Relaxed surfaces of CsSn2Ir12Sc4Zn2 (I4/mmm)

Miller indices refer to the conventional cell with roughly a = 4.0 Å, c = 47.2 Å. A slab's termination, or an adsorbate's site, needn't be the most stable one. Unless it was free, the lattice is the bulk crystal's, which may come from another functional.

A (001) slab (2 Cs, 24 Ir, 8 Sc, 4 Sn and 4 Zn atoms), relaxed in r2SCAN:
42
Lattice="5.6731 0 0 0 5.6731 0 0 0 40.0971" pbc="T T F"
Cs 0 0 8.478
Sn 2.837 0 10.848
Sn 0 2.837 10.848
Ir 1.42 1.42 12.615
Ir 4.253 1.42 12.615
Ir 1.42 4.254 12.615
Ir 4.253 4.254 12.615
Ir 0 0 14.448
Sc 2.837 0 14.534
Sc 0 2.837 14.534
Ir 2.837 2.837 14.451
Ir 1.417 1.417 16.36
Ir 4.256 1.417 16.36
Ir 1.417 4.256 16.36
Ir 4.256 4.256 16.36
Zn 0 0 18.234
Sc 2.837 0 18.215
Sc 0 2.837 18.215
Zn 2.837 2.837 18.23
Ir 1.419 1.418 20.049
Ir 4.254 1.418 20.049
Ir 1.419 4.255 20.049
Ir 4.254 4.255 20.049
Sc 0 0 21.882
Zn 2.837 0 21.867
Zn 0 2.837 21.863
Sc 2.837 2.837 21.883
Ir 1.417 1.419 23.737
Ir 4.256 1.419 23.737
Ir 1.417 4.254 23.737
Ir 4.256 4.254 23.737
Sc 0 0 25.563
Ir 2.837 0 25.646
Ir 0 2.837 25.649
Sc 2.837 2.837 25.563
Ir 1.42 1.417 27.482
Ir 4.253 1.417 27.482
Ir 1.42 4.256 27.482
Ir 4.253 4.256 27.482
Sn 0 0 29.249
Sn 2.837 2.837 29.249
Cs 0 2.837 31.619

A (118) slab (5 Cs, 60 Ir, 20 Sc, 10 Sn and 10 Zn atoms), relaxed in r2SCAN with the first 38 atoms held:
105
Lattice="5.6731 0 0 2.8366 26.2914 0 0 0 28.8167" pbc="T T F"
Cs 2.837 18.947 12.16
Ir 5.673 25.819 12.303
Sc 2.837 25.894 12.339
Ir 1.418 9.739 12.471
Ir 4.255 9.739 12.471
Ir 4.255 23.547 12.788
Ir 7.091 23.547 12.788
Zn 2.837 7.44 12.944
Sc 5.673 7.454 12.95
Sn 5.673 21.346 13.308
Ir 1.418 5.189 13.439
Ir 4.255 5.189 13.439
Sn 2.837 15.323 13.57
Zn 2.837 2.938 13.934
Sc 5.673 2.924 13.928
Ir 1.418 13.122 14.09
Ir 4.255 13.122 14.09
Ir 1.418 0.638 14.407
Ir 4.255 0.638 14.407
Sc 5.673 10.775 14.539
Ir 2.837 10.85 14.575
Cs 5.673 17.722 14.718
Ir 2.837 24.595 14.862
Sc 5.673 24.67 14.897
Ir 1.418 8.515 15.03
Ir 4.255 8.515 15.03
Ir 4.255 22.323 15.347
Ir 7.091 22.323 15.347
Sc 2.837 6.229 15.509
Zn 5.673 6.216 15.502
Sn 2.837 20.122 15.866
Ir 1.418 3.965 15.998
Ir 4.255 3.965 15.998
Sn 5.673 14.098 16.129
Sc 2.837 1.7 16.486
Zn 5.673 1.714 16.493
Ir 1.418 11.898 16.649
Ir 4.255 11.898 16.649
Cs 5.673 17.074 6.54
Sn 2.837 14.18 7.212
Ir 1.444 7.39 8.42
Ir 4.229 7.39 8.42
Sn 5.673 23.78 8.408
Zn 2.837 5.249 8.703
Sc 5.673 5.26 8.719
Ir 4.144 15.471 9.177
Ir 7.202 15.471 9.177
Sc 5.673 13.346 9.265
Ir 1.474 3.03 9.378
Ir 4.199 3.03 9.378
Ir 2.837 13.131 9.599
Sc 2.837 0.706 9.693
Ir 5.673 0.799 9.908
Ir 1.373 11.022 10.018
Ir 4.301 11.022 10.018
Zn 5.673 8.736 10.131
Sc 2.837 8.735 10.265
Ir 4.196 24.802 10.25
Ir 7.15 24.802 10.25
Sn 2.837 22.523 10.729
Ir 1.401 6.416 10.875
Ir 4.272 6.416 10.875
Sn 5.673 16.574 11.038
Sc 2.837 4.205 11.373
Zn 5.673 4.179 11.362
Ir 4.291 14.311 11.58
Ir 7.055 14.311 11.58
Ir 1.456 1.857 11.848
Ir 4.217 1.857 11.848
Ir 5.673 12.074 12.048
Sc 2.837 11.97 12.086
Ir 4.237 25.788 16.989
Ir 7.109 25.788 16.989
Sc 2.837 9.552 17.053
Ir 5.673 9.588 17.102
Sc 2.837 23.513 17.329
Ir 5.673 23.416 17.377
Ir 1.379 7.261 17.581
Ir 4.294 7.261 17.581
Cs 2.837 16.42 17.805
Ir 4.298 21.167 17.88
Ir 7.048 21.167 17.88
Zn 2.837 4.901 18.05
Sc 5.673 4.935 18.034
Sn 5.673 18.905 18.483
Ir 1.406 2.636 18.678
Ir 4.267 2.636 18.678
Sn 2.837 12.747 18.78
Ir 1.437 10.496 19.131
Ir 4.236 10.496 19.131
Zn 2.837 0.49 19.156
Sc 5.673 0.432 19.267
Ir 4.316 24.487 19.434
Ir 7.03 24.487 19.434
Ir 2.837 8.277 19.524
Ir 2.837 22.37 19.733
Sc 5.673 8.289 19.776
Ir 1.42 5.998 20.039
Ir 4.254 5.998 20.039
Sc 5.673 22.226 20.188
Ir 4.16 20.129 20.266
Ir 7.186 20.129 20.266
Zn 5.673 3.831 20.514
Sc 2.837 3.713 20.573
Cs 5.673 12.403 21.572

A (101) slab (3 Cs, 36 Ir, 12 Sc, 6 Sn and 6 Zn atoms), relaxed in r2SCAN:
63
Lattice="4.0115 0 0 -2.0058 23.8017 0 0 0 27.9233" pbc="T T F"
Sn 2.006 2.966 7.637
Sc 2.006 6.202 8.439
Sc 2.006 10.061 8.456
Ir 0 4.112 8.745
Ir 0 8.182 8.786
Ir 0 11.885 8.827
Zn 2.006 13.582 8.831
Ir 0 15.295 9.297
Cs 0 0.075 9.537
Ir 2.006 16.937 9.654
Ir 0 18.589 9.724
Ir 2.006 4.188 10.386
Ir 0 6.065 10.47
Ir 2.006 7.977 10.5
Zn 0 9.877 10.688
Ir 2.006 11.5 10.783
Sc 0 13.228 11.04
Ir 2.006 14.97 11.341
Sc 0 16.766 11.592
Ir 2.006 18.686 11.622
Sn 0 20.496 11.588
Sn 2.006 2.247 12.225
Ir 0 4.024 12.319
Sc 2.006 5.974 12.453
Ir 0 7.791 12.573
Sc 2.006 9.602 12.704
Ir 0 11.329 12.935
Zn 2.006 13.009 13.123
Ir 0 14.788 13.342
Ir 2.006 16.722 13.525
Ir 0 18.612 13.573
Cs 2.006 23.126 13.962
Ir 2.006 3.838 14.351
Ir 0 5.728 14.398
Ir 2.006 7.662 14.581
Zn 0 9.441 14.8
Ir 2.006 11.12 14.989
Sc 0 12.848 15.219
Ir 2.006 14.658 15.35
Sc 0 16.475 15.47
Ir 2.006 18.426 15.604
Sn 0 20.202 15.698
Sn 2.006 1.953 16.335
Ir 0 3.764 16.302
Sc 2.006 5.683 16.331
Ir 0 7.48 16.583
Sc 2.006 9.221 16.883
Ir 0 10.95 17.141
Zn 2.006 12.573 17.236
Ir 0 14.472 17.424
Ir 2.006 16.385 17.454
Ir 0 18.261 17.537
Ir 2.006 3.86 18.2
Ir 0 5.513 18.269
Cs 2.006 22.375 18.386
Ir 2.006 7.154 18.627
Zn 0 8.867 19.093
Ir 2.006 10.564 19.096
Ir 2.006 14.267 19.137
Ir 2.006 18.338 19.178
Sc 0 12.389 19.467
Sc 0 16.248 19.484
Sn 0 19.483 20.287

A (114) slab (4 Cs, 48 Ir, 16 Sc, 8 Sn and 8 Zn atoms), relaxed in r2SCAN with the first 31 atoms held:
84
Lattice="5.6731 0 0 2.8366 24.3862 0 0 0 28.5554" pbc="T T F"
Ir 1.418 6.297 12.089
Ir 4.255 6.297 12.089
Sn 5.673 0.608 12.187
Ir 1.418 9.883 12.947
Ir 4.255 9.883 12.947
Sc 5.673 15.576 12.85
Ir 2.837 15.657 12.87
Ir 2.837 4.11 13.024
Sc 5.673 4.191 13.044
Sn 5.673 19.159 13.707
Ir 4.255 13.47 13.805
Ir 7.091 13.47 13.805
Zn 2.837 7.786 13.904
Sc 5.673 7.772 13.9
Ir 1.418 1.99 13.975
Ir 4.255 1.99 13.975
Cs 2.837 21.747 14.326
Zn 5.673 11.321 14.749
Ir 4.255 17.117 14.677
Ir 7.091 17.117 14.677
Ir 1.418 5.638 14.848
Ir 4.255 5.638 14.848
Sc 2.837 11.335 14.753
Sn 5.673 24.334 14.945
Sc 2.837 14.916 15.609
Ir 5.673 14.997 15.629
Ir 1.418 9.224 15.706
Ir 4.255 9.224 15.706
Ir 5.673 3.45 15.783
Sc 2.837 3.531 15.802
Sn 2.837 18.499 16.466
Sn 5.673 20 8.017
Cs 2.837 23.017 7.999
Ir 4.285 14.611 8.51
Ir 7.062 14.611 8.51
Ir 1.331 3.3 8.729
Ir 4.342 3.3 8.729
Sc 2.837 12.487 9.138
Zn 5.673 12.537 9.132
Sn 2.837 1.23 9.365
Ir 4.129 18.461 9.362
Ir 7.217 18.461 9.362
Sc 2.837 16.167 10.086
Ir 5.673 16.339 10.111
Sc 2.837 4.885 10.211
Ir 1.295 10.513 10.261
Ir 4.378 10.513 10.261
Ir 5.673 4.738 10.49
Sc 2.837 8.474 11.043
Zn 5.673 8.337 11.054
Ir 4.224 14.091 11.076
Ir 7.122 14.091 11.076
Sn 2.837 19.897 11.15
Ir 1.458 2.636 11.246
Ir 4.215 2.636 11.246
Cs 5.673 22.428 11.464
Zn 2.837 11.94 11.934
Ir 4.258 17.742 11.944
Ir 7.088 17.742 11.944
Sc 5.673 12.017 12.018
Sc 2.837 7.062 16.647
Ir 4.289 12.776 16.634
Ir 7.057 12.776 16.634
Ir 1.462 1.362 16.749
Ir 4.211 1.362 16.749
Zn 5.673 7.17 16.718
Ir 4.283 16.419 17.375
Ir 7.063 16.419 17.375
Ir 1.338 4.996 17.593
Ir 4.336 4.996 17.593
Sc 5.673 10.61 17.645
Zn 2.837 10.748 17.603
Sn 2.837 23.862 17.713
Ir 2.837 14.376 18.127
Ir 2.837 2.901 18.388
Ir 1.541 8.575 18.4
Ir 4.132 8.575 18.4
Sc 5.673 14.321 18.358
Sc 5.673 2.775 18.577
Cs 5.673 19.406 18.91
Zn 2.837 6.529 19.514
Sc 5.673 6.622 19.526
Ir 1.406 4.45 20.125
Ir 4.267 4.45 20.125

A (118) slab (5 Cs, 60 Ir, 20 Sc, 10 Sn and 10 Zn atoms), relaxed in r2SCAN with the first 38 atoms held:
105
Lattice="5.6731 0 0 2.8366 26.2914 0 0 0 29.5381" pbc="T T F"
Ir 4.255 24.771 12.525
Ir 7.091 24.771 12.525
Sc 2.837 8.678 12.688
Zn 5.673 8.664 12.681
Sn 2.837 22.571 13.045
Ir 1.418 6.413 13.176
Ir 4.255 6.413 13.176
Sn 5.673 16.547 13.308
Sc 2.837 4.148 13.665
Zn 5.673 4.162 13.672
Ir 4.255 14.346 13.827
Ir 7.091 14.346 13.827
Ir 1.418 1.863 14.144
Ir 4.255 1.863 14.144
Sc 2.837 11.999 14.277
Ir 5.673 12.074 14.313
Cs 2.837 18.947 14.456
Ir 5.673 25.819 14.599
Sc 2.837 25.894 14.635
Ir 1.418 9.739 14.768
Ir 4.255 9.739 14.768
Ir 4.255 23.547 15.084
Ir 7.091 23.547 15.084
Zn 2.837 7.44 15.24
Sc 5.673 7.454 15.246
Sn 5.673 21.346 15.604
Ir 1.418 5.189 15.735
Ir 4.255 5.189 15.735
Sn 2.837 15.323 15.866
Zn 2.837 2.938 16.23
Sc 5.673 2.924 16.224
Ir 1.418 13.122 16.386
Ir 4.255 13.122 16.386
Ir 1.418 0.638 16.703
Ir 4.255 0.638 16.703
Sc 5.673 10.775 16.835
Ir 2.837 10.85 16.871
Cs 5.673 17.722 17.015
Sn 5.673 15.641 6.959
Cs 2.837 24.195 7.592
Ir 4.123 16.57 8.891
Ir 7.223 16.57 8.891
Sc 2.837 14.283 9.023
Ir 1.469 4.212 9.207
Ir 4.204 4.212 9.207
Ir 5.673 14.364 9.306
Sc 5.673 2.035 9.422
Ir 2.837 1.97 9.69
Ir 1.383 12.164 9.76
Ir 4.29 12.164 9.76
Sc 5.673 9.833 9.963
Zn 2.837 9.988 9.997
Ir 4.26 26.085 10.074
Ir 7.086 26.085 10.074
Sn 5.673 23.845 10.422
Ir 1.527 7.772 10.619
Ir 4.146 7.772 10.619
Zn 2.837 5.494 11.031
Sc 5.673 5.56 10.984
Sn 2.837 17.709 10.96
Cs 5.673 20.144 11.112
Ir 4.249 15.482 11.297
Ir 7.097 15.482 11.297
Ir 1.355 3.118 11.597
Ir 4.318 3.118 11.597
Sc 5.673 13.143 11.833
Ir 2.837 13.256 11.781
Sc 2.837 0.836 12.133
Ir 5.673 0.783 12.078
Ir 1.396 10.91 12.206
Ir 4.277 10.91 12.206
Ir 2.837 24.615 17.149
Sc 5.673 24.725 17.137
Ir 1.46 8.51 17.328
Ir 4.213 8.51 17.328
Ir 4.259 22.382 17.633
Ir 7.087 22.382 17.633
Sc 2.837 6.182 17.794
Zn 5.673 6.173 17.815
Sn 2.837 20.144 17.964
Ir 1.407 3.983 18.339
Ir 4.266 3.983 18.339
Sn 5.673 14.032 18.484
Sc 2.837 1.707 18.733
Zn 5.673 1.748 18.819
Ir 1.394 11.768 18.883
Ir 4.279 11.768 18.883
Ir 5.673 9.53 19.279
Ir 4.248 25.73 19.304
Ir 7.099 25.73 19.304
Sc 2.837 9.54 19.529
Ir 5.673 23.49 19.643
Ir 1.415 7.261 19.791
Ir 4.258 7.261 19.791
Sc 2.837 23.531 19.854
Ir 4.124 21.267 20.036
Ir 7.222 21.267 20.036
Zn 2.837 5.074 20.443
Sc 5.673 4.917 20.517
Ir 1.537 2.747 20.812
Ir 4.137 2.747 20.812
Zn 2.837 0.488 21.246
Cs 2.837 13.841 21.238
Sc 5.673 0.643 21.312
Sn 5.673 22.139 21.977

A (116) slab (4 Cs, 48 Ir, 16 Sc, 8 Sn and 8 Zn atoms), relaxed in r2SCAN with the first 30 atoms held:
84
Lattice="5.6731 0 0 0 25.1975 0 0 0 26.6904" pbc="T T F"
Ir 1.418 13.195 11.578
Ir 4.255 13.195 11.578
Ir 1.418 5.296 11.757
Ir 4.255 5.296 11.757
Sn 2.837 18.862 12.104
Sc 0 10.97 12.286
Zn 2.837 10.956 12.281
Ir 2.837 3.019 12.447
Sc 0 3.098 12.475
Ir 1.418 16.726 12.844
Ir 4.255 16.726 12.844
Ir 1.418 8.767 13.002
Ir 4.255 8.767 13.002
Cs 0 21.366 13.002
Ir 1.418 0.808 13.161
Ir 4.255 0.808 13.161
Sc 0 14.436 13.53
Ir 2.837 14.514 13.558
Sc 0 6.563 13.719
Zn 2.837 6.578 13.724
Sn 2.837 23.87 13.901
Ir 1.418 12.237 14.248
Ir 4.255 12.237 14.248
Ir 1.418 4.338 14.427
Ir 4.255 4.338 14.427
Sn 0 17.904 14.774
Zn 0 9.998 14.951
Sc 2.837 10.012 14.956
Ir 0 2.061 15.117
Sc 2.837 2.14 15.145
Sc 0 16.366 8.273
Sc 0 8.507 8.442
Zn 2.837 8.404 8.52
Ir 2.837 16.185 8.51
Sn 2.837 0.922 8.58
Ir 1.333 14.123 8.988
Ir 4.34 14.123 8.988
Ir 1.421 6.291 9.203
Ir 4.252 6.291 9.203
Sn 0 19.588 9.322
Sc 2.837 11.96 9.448
Zn 0 11.873 9.501
Cs 2.837 22.352 9.598
Sc 2.837 4.022 9.737
Ir 0 4.043 9.911
Ir 1.44 9.796 10.217
Ir 4.233 9.796 10.217
Ir 1.457 17.648 10.158
Ir 4.216 17.648 10.158
Ir 1.367 1.824 10.491
Ir 4.306 1.824 10.491
Ir 0 15.482 10.922
Sc 2.837 15.325 10.967
Sc 2.837 7.544 11.096
Zn 0 7.619 11.062
Sn 0 24.821 11.197
Ir 1.425 15.772 15.481
Ir 4.248 15.772 15.481
Ir 1.416 7.818 15.66
Ir 4.257 7.818 15.66
Ir 1.374 25.062 15.807
Ir 4.299 25.062 15.807
Cs 2.837 20.467 15.993
Ir 0 13.507 16.19
Sc 2.837 13.486 16.295
Sc 2.837 5.547 16.492
Zn 0 5.588 16.599
Sn 0 22.871 16.635
Ir 1.435 11.283 16.844
Ir 4.238 11.283 16.844
Ir 1.362 3.334 17.049
Ir 4.311 3.334 17.049
Sn 2.837 16.998 17.423
Ir 2.837 1.228 17.579
Sc 0 9.136 17.699
Zn 2.837 9.18 17.712
Sc 0 1.144 17.982
Ir 1.361 14.882 17.972
Ir 4.313 14.882 17.972
Ir 1.453 7.061 18.187
Ir 4.22 7.061 18.187
Ir 1.511 24.253 18.289
Ir 4.162 24.253 18.289
Cs 0 17.439 19.867

A (116) slab (4 Cs, 48 Ir, 16 Sc, 8 Sn and 8 Zn atoms), relaxed in r2SCAN with the first 32 atoms held:
84
Lattice="5.6731 0 0 0 25.1975 0 0 0 26.8802" pbc="T T F"
Ir 2.837 4.935 11.55
Sc 0 5.014 11.578
Ir 1.418 18.641 11.947
Ir 4.255 18.641 11.947
Ir 1.418 10.683 12.105
Ir 4.255 10.683 12.105
Cs 0 23.282 12.105
Ir 1.418 2.724 12.263
Ir 4.255 2.724 12.263
Sc 0 16.352 12.632
Ir 2.837 16.43 12.661
Sc 0 8.479 12.821
Zn 2.837 8.494 12.827
Sn 2.837 0.588 13.004
Ir 1.418 14.153 13.35
Ir 4.255 14.153 13.35
Ir 1.418 6.254 13.53
Ir 4.255 6.254 13.53
Sn 0 19.82 13.877
Zn 0 11.914 14.054
Sc 2.837 11.928 14.059
Ir 0 3.977 14.22
Sc 2.837 4.056 14.248
Ir 1.418 17.683 14.617
Ir 4.255 17.683 14.617
Ir 1.418 9.725 14.775
Ir 4.255 9.725 14.775
Cs 2.837 22.324 14.775
Ir 1.418 1.766 14.933
Ir 4.255 1.766 14.933
Sc 2.837 15.394 15.302
Ir 0 15.472 15.33
Cs 2.837 1.424 7.532
Sn 0 18.432 7.595
Ir 1.369 8.063 8.384
Ir 4.304 8.063 8.384
Sc 2.837 5.904 8.816
Sc 2.837 13.761 8.751
Zn 0 13.944 8.809
Ir 0 5.871 9.057
Ir 1.307 11.758 9.434
Ir 4.366 11.758 9.434
Ir 1.543 19.498 9.443
Ir 4.13 19.498 9.443
Ir 1.404 3.727 9.685
Ir 4.269 3.727 9.685
Sc 2.837 17.271 9.874
Sc 2.837 9.593 10.014
Ir 0 17.315 10.048
Zn 0 9.52 10.069
Sn 0 1.53 10.293
Ir 1.429 15.127 10.64
Ir 4.244 15.127 10.64
Ir 1.478 7.22 10.865
Ir 4.195 7.22 10.865
Zn 2.837 12.842 11.347
Sc 0 12.903 11.426
Sn 2.837 20.83 11.375
Sc 2.837 7.504 15.454
Zn 0 7.566 15.533
Sn 0 24.775 15.505
Ir 1.359 13.188 16.015
Ir 4.314 13.188 16.015
Ir 1.407 5.28 16.24
Ir 4.266 5.28 16.24
Sn 2.837 18.877 16.587
Ir 2.837 3.093 16.832
Zn 2.837 10.887 16.811
Sc 0 10.814 16.866
Sc 0 3.136 17.006
Ir 1.432 16.681 17.195
Ir 4.241 16.681 17.195
Ir 1.294 0.91 17.437
Ir 4.38 0.91 17.437
Ir 1.529 8.649 17.446
Ir 4.144 8.649 17.446
Ir 2.837 14.537 17.823
Zn 2.837 6.464 18.072
Sc 0 6.647 18.129
Sc 0 14.504 18.064
Ir 1.468 12.345 18.497
Ir 4.205 12.345 18.497
Sn 2.837 1.976 19.285
Cs 0 18.984 19.348

A (103) slab (3 Cs, 36 Ir, 12 Sc, 6 Sn and 6 Zn atoms), relaxed in r2SCAN with the first 25 atoms held:
63
Lattice="4.0115 0 0 -2.0058 24.4685 0 0 0 29.7589" pbc="T T F"
Ir 0 5.082 12.531
Ir 0 14.575 12.87
Ir 2.006 6.934 13.001
Ir 2.006 16.427 13.34
Zn 0 8.747 13.461
Sn 2.006 1.099 13.59
Ir 0 18.21 13.792
Ir 2.006 10.508 13.907
Ir 0 2.805 14.022
Sc 0 12.284 14.358
Sc 2.006 4.67 14.495
Ir 2.006 14.082 14.814
Ir 0 6.441 14.945
Cs 2.006 22.495 14.879
Sc 0 15.853 15.263
Sc 2.006 8.239 15.401
Ir 2.006 17.717 15.736
Ir 0 10.015 15.852
Ir 2.006 2.312 15.967
Sn 0 19.424 16.169
Zn 2.006 11.776 16.298
Ir 0 4.096 16.419
Ir 0 13.589 16.758
Ir 2.006 5.947 16.889
Ir 2.006 15.44 17.228
Ir 2.006 4.716 8.335
Ir 0 6.285 8.86
Ir 2.006 7.963 9.141
Zn 0 9.76 9.347
Sn 2.006 2.285 9.431
Ir 2.006 11.368 9.966
Ir 0 3.925 10.097
Sc 0 13.218 10.225
Sc 2.006 5.696 10.707
Cs 2.006 23.758 10.703
Ir 0 7.502 11.127
Ir 2.006 14.894 11.127
Sc 0 16.856 11.348
Sc 2.006 9.284 11.505
Sn 0 20.345 11.793
Ir 0 11.061 11.917
Ir 2.006 3.285 12.004
Ir 2.006 18.804 12.269
Zn 2.006 12.668 12.359
Zn 0 7.855 17.4
Ir 0 1.719 17.49
Ir 2.006 9.462 17.842
Ir 0 17.238 17.755
Sn 2.006 0.177 17.966
Sc 0 11.238 18.254
Sc 2.006 3.667 18.411
Ir 0 5.628 18.632
Ir 2.006 13.02 18.632
Sc 0 14.827 19.051
Cs 2.006 21.233 19.055
Sc 2.006 7.305 19.534
Ir 2.006 16.597 19.662
Ir 0 9.154 19.793
Sn 0 18.237 20.328
Zn 2.006 10.762 20.412
Ir 0 12.559 20.618
Ir 2.006 14.237 20.899
Ir 0 15.807 21.424

A (103) slab (5 Cs, 60 Ir, 20 Sc, 10 Sn and 10 Zn atoms), relaxed in r2SCAN with the first 25 atoms held:
105
Lattice="4.0115 0 0 -2.0058 24.4685 0 0 0 37.5355" pbc="T T F"
Ir 0 4.096 16.419
Ir 0 13.589 16.758
Ir 2.006 5.947 16.889
Ir 2.006 15.44 17.228
Zn 0 7.76 17.349
Sn 2.006 0.112 17.478
Ir 0 17.224 17.681
Ir 2.006 9.521 17.796
Ir 0 1.819 17.911
Sc 0 11.297 18.246
Sc 2.006 3.683 18.384
Ir 2.006 13.095 18.702
Ir 0 5.454 18.833
Cs 2.006 21.509 18.768
Sc 0 14.866 19.152
Sc 2.006 7.252 19.289
Ir 2.006 16.731 19.625
Ir 0 9.028 19.74
Ir 2.006 1.326 19.855
Sn 0 18.437 20.058
Zn 2.006 10.789 20.187
Ir 0 3.109 20.307
Ir 0 12.602 20.647
Ir 2.006 4.961 20.777
Ir 2.006 14.454 21.116
Ir 2.006 4.845 8.376
Ir 0 6.399 8.901
Ir 2.006 8.04 9.165
Zn 0 9.805 9.323
Sn 2.006 2.403 9.43
Ir 2.006 11.389 9.91
Ir 0 4.043 10.116
Sc 0 13.234 10.147
Cs 2.006 23.837 10.606
Sc 2.006 5.806 10.775
Ir 2.006 14.905 11.071
Ir 0 7.604 11.184
Sc 0 16.909 11.361
Sc 2.006 9.362 11.519
Sn 0 20.275 11.672
Ir 0 11.115 11.878
Ir 2.006 3.385 12.003
Zn 2.006 12.692 12.318
Ir 2.006 18.786 12.306
Ir 0 5.175 12.599
Ir 0 14.563 12.759
Ir 2.006 7.047 13.076
Ir 2.006 16.379 13.333
Sn 2.006 1.163 13.516
Zn 0 8.858 13.499
Ir 0 18.184 13.83
Ir 2.006 10.565 13.907
Ir 0 2.846 13.979
Sc 0 12.307 14.321
Sc 2.006 4.681 14.499
Cs 2.006 22.391 14.633
Ir 2.006 14.074 14.8
Ir 0 6.463 14.989
Sc 0 15.826 15.253
Sc 2.006 8.276 15.434
Ir 2.006 17.7 15.738
Ir 2.006 2.308 15.943
Ir 0 10.045 15.852
Sn 0 19.415 16.198
Zn 2.006 11.787 16.297
Zn 0 6.763 21.238
Sn 0 23.603 21.338
Ir 0 16.242 21.593
Ir 2.006 8.505 21.683
Ir 0 0.85 21.797
Sc 0 10.273 22.102
Sc 2.006 2.723 22.283
Ir 2.006 12.087 22.547
Ir 0 4.476 22.735
Cs 2.006 20.627 22.903
Sc 0 13.869 23.036
Sc 2.006 6.242 23.215
Ir 0 7.985 23.629
Ir 2.006 15.703 23.556
Ir 2.006 0.366 23.705
Zn 2.006 9.692 24.036
Sn 0 17.387 24.02
Ir 0 2.171 24.203
Ir 0 11.502 24.46
Ir 2.006 3.986 24.777
Ir 2.006 13.374 24.936
Zn 0 5.857 25.218
Ir 2.006 24.232 25.23
Ir 0 15.165 25.532
Ir 2.006 7.434 25.657
Sn 0 22.742 25.863
Sc 0 9.188 26.017
Sc 2.006 1.64 26.175
Ir 2.006 10.946 26.351
Ir 0 3.644 26.464
Sc 0 12.743 26.76
Cs 2.006 19.181 26.929
Sc 2.006 5.315 27.388
Ir 2.006 14.506 27.419
Ir 0 7.161 27.625
Sn 0 16.146 28.106
Zn 2.006 8.745 28.213
Ir 0 10.509 28.37
Ir 2.006 12.15 28.634
Ir 0 13.705 29.159

A (112) slab (4 Cs, 48 Ir, 16 Sc, 8 Sn and 8 Zn atoms), relaxed in r2SCAN with the first 33 atoms held:
84
Lattice="5.6731 0 0 0 23.8861 0 0 0 27.5161" pbc="T T F"
Ir 1.418 11.269 11.76
Ir 4.255 11.269 11.76
Cs 0 23.212 11.76
Sn 2.837 1.968 12.076
Ir 1.418 14.93 12.198
Ir 4.255 14.93 12.198
Ir 0 5.543 12.503
Sc 2.837 5.626 12.513
Ir 1.418 18.654 12.643
Ir 4.255 18.654 12.643
Zn 0 9.297 12.952
Sc 2.837 9.282 12.951
Sc 0 12.92 13.386
Zn 2.837 12.905 13.384
Ir 1.418 3.547 13.693
Ir 4.255 3.547 13.693
Sc 0 16.576 13.823
Ir 2.837 16.659 13.833
Ir 1.418 7.271 14.139
Ir 4.255 7.271 14.139
Sn 0 20.234 14.26
Ir 1.418 10.932 14.576
Ir 4.255 10.932 14.576
Cs 2.837 22.876 14.576
Sn 0 1.631 14.892
Ir 1.418 14.594 15.014
Ir 4.255 14.594 15.014
Ir 2.837 5.206 15.32
Sc 0 5.289 15.33
Ir 1.418 18.317 15.46
Ir 4.255 18.317 15.46
Sc 0 8.945 15.767
Zn 2.837 8.96 15.769
Sc 0 17.38 8.259
Cs 2.837 23.635 8.356
Ir 2.837 17.261 8.545
Sn 0 20.752 8.64
Ir 1.476 7.819 8.701
Ir 4.197 7.819 8.701
Ir 1.424 11.624 9.092
Ir 4.249 11.624 9.092
Sn 0 2.483 9.296
Ir 1.331 15.338 9.42
Ir 4.342 15.338 9.42
Sc 0 5.86 9.626
Ir 2.837 5.855 9.877
Ir 1.459 19.016 9.854
Ir 4.214 19.016 9.854
Sc 0 9.625 9.998
Zn 2.837 9.665 9.989
Zn 0 13.276 10.44
Sc 2.837 13.31 10.465
Ir 1.449 3.884 10.885
Ir 4.224 3.884 10.885
Ir 0 17.039 11.02
Sc 2.837 16.868 11.119
Ir 1.376 7.589 11.329
Ir 4.298 7.589 11.329
Sn 2.837 20.626 11.5
Zn 0 12.489 16.21
Sc 2.837 12.553 16.171
Ir 1.459 3.206 16.475
Ir 4.214 3.206 16.475
Ir 0 16.25 16.622
Sc 2.837 16.235 16.801
Ir 1.422 6.951 17.029
Ir 4.251 6.951 17.029
Sn 2.837 19.958 17.077
Ir 1.437 10.546 17.535
Ir 4.236 10.546 17.535
Sn 2.837 1.226 17.723
Ir 1.384 14.147 17.758
Ir 4.289 14.147 17.758
Ir 0 4.895 17.926
Ir 1.323 18.03 18.042
Ir 4.35 18.03 18.042
Sc 2.837 4.948 18.227
Cs 0 22.38 18.378
Zn 0 8.623 18.492
Sc 2.837 8.605 18.614
Zn 2.837 12.29 18.877
Sc 0 12.17 18.994
Ir 1.335 2.932 19.065
Ir 4.338 2.932 19.065
